Relaxed point defects in In2AlSb3 (I-4m2)

Each is one defect in a periodic cell, named by the atoms that it adds and removes. Nearby atoms may have rearranged, and its site needn't be the most stable one. Unless it was free, the lattice is the bulk crystal's, which may come from another functional.

One interstitial Se atom (Al9In18Sb27Se, charge -2), relaxed in r2SCAN+rVV10:
55
Lattice="13.5564 0 0 0 13.5564 0 6.7782 6.7782 9.607" pbc="T T T"
Al 9.079 9.339 0.079
Al 9.094 13.313 0.079
Sb 6.82 4.48 1.446
Sb 6.701 8.923 1.395
Sb 11.464 8.944 1.431
Sb 6.673 13.591 1.38
Sb 11.505 13.576 1.424
Sb 2.295 4.499 1.468
Sb 11.338 4.489 1.457
Sb 2.303 9.029 1.478
Se 9.128 11.325 1.482
Sb 2.304 13.504 1.479
In 6.823 11.254 3.031
In 2.251 2.223 3.144
In 6.756 2.209 3.099
In 11.314 2.211 3.106
In 6.742 6.735 3.104
In 11.317 6.751 3.113
In 11.399 11.256 3.12
In 2.253 6.757 3.156
In 2.294 11.263 3.21
Sb 4.533 6.818 4.799
Sb 9.031 6.787 4.762
Sb 13.534 6.85 4.799
Sb 4.591 11.291 4.814
Sb 9.077 11.274 4.835
Sb 4.531 15.766 4.786
Sb 9.037 15.772 4.761
Sb 13.539 15.764 4.796
Sb 13.621 11.297 4.906
In 13.475 4.53 6.326
In 4.565 4.51 6.36
In 9.019 18.056 6.41
In 9.025 9.049 6.453
In 18.006 9.061 6.512
In 9.021 13.505 6.455
In 17.994 13.523 6.506
In 13.629 9.041 6.567
In 13.611 13.558 6.552
Sb 15.785 18.103 7.831
Sb 6.779 9.077 8.12
Sb 11.273 9.083 8.114
Sb 6.771 13.583 8.121
Sb 11.268 13.58 8.128
Sb 6.779 18.103 8.126
Sb 11.274 18.113 8.109
Sb 15.832 8.984 8.293
Sb 15.817 13.707 8.283
Al 6.901 6.839 9.574
Al 11.256 6.848 9.566
Al 6.818 11.329 9.596
Al 11.332 11.327 9.601
Al 15.866 11.347 9.579
Al 6.879 15.821 9.587
Al 11.274 15.829 9.574

One interstitial Se atom (Al9In18Sb27Se), loosely relaxed in r2SCAN+rVV10:
55
Lattice="13.5564 0 0 0 13.5564 0 6.7782 6.7782 9.607" pbc="T T T"
Al 13.545 0.039 0.009
Al 4.546 0.054 0.037
Al 4.561 4.547 0.03
Al 13.577 4.55 0.041
Al 4.486 9.02 0.042
Al 9.113 4.66 0.068
Al 13.505 9.047 0.059
Al 9.121 8.713 0.299
Sb 6.766 9.026 1.448
Sb 6.835 13.545 1.433
Sb 2.295 4.506 1.481
Sb 6.831 4.513 1.478
Sb 2.234 9.013 1.485
Sb 2.259 13.513 1.459
Sb 11.287 13.562 1.465
Sb 11.352 4.549 1.551
Sb 11.431 8.835 1.752
In 2.274 2.228 3.123
In 6.813 2.233 3.144
In 11.265 2.236 3.137
In 6.886 6.792 3.108
In 6.832 11.282 3.117
In 11.298 11.283 3.142
In 2.295 6.763 3.157
In 2.273 11.269 3.168
In 11.485 6.643 3.441
Sb 4.637 6.93 4.692
Sb 4.565 11.331 4.779
Sb 9.054 11.271 4.82
Sb 13.564 11.262 4.816
Sb 13.551 15.696 4.757
Sb 4.526 15.816 4.783
Sb 9.04 15.824 4.849
Sb 9.072 6.729 4.869
Sb 13.75 6.694 5.036
In 4.521 4.634 6.248
In 9.001 9.01 6.492
In 13.56 9.062 6.542
In 18.043 9.09 6.478
In 8.992 13.532 6.47
In 13.509 13.491 6.495
In 18.086 13.566 6.47
In 13.239 17.824 6.493
In 8.859 18.051 6.558
Sb 15.615 18.822 7.493
Sb 15.81 13.578 8.117
Sb 6.745 9.082 8.17
Sb 11.27 9.071 8.17
Sb 15.826 9.264 8.2
Sb 6.758 13.585 8.18
Sb 11.254 13.567 8.162
Sb 6.582 18.091 8.183
Sb 11.12 18.091 8.255
Al 15.837 6.971 9.547
Se 16.82 17.549 9.452
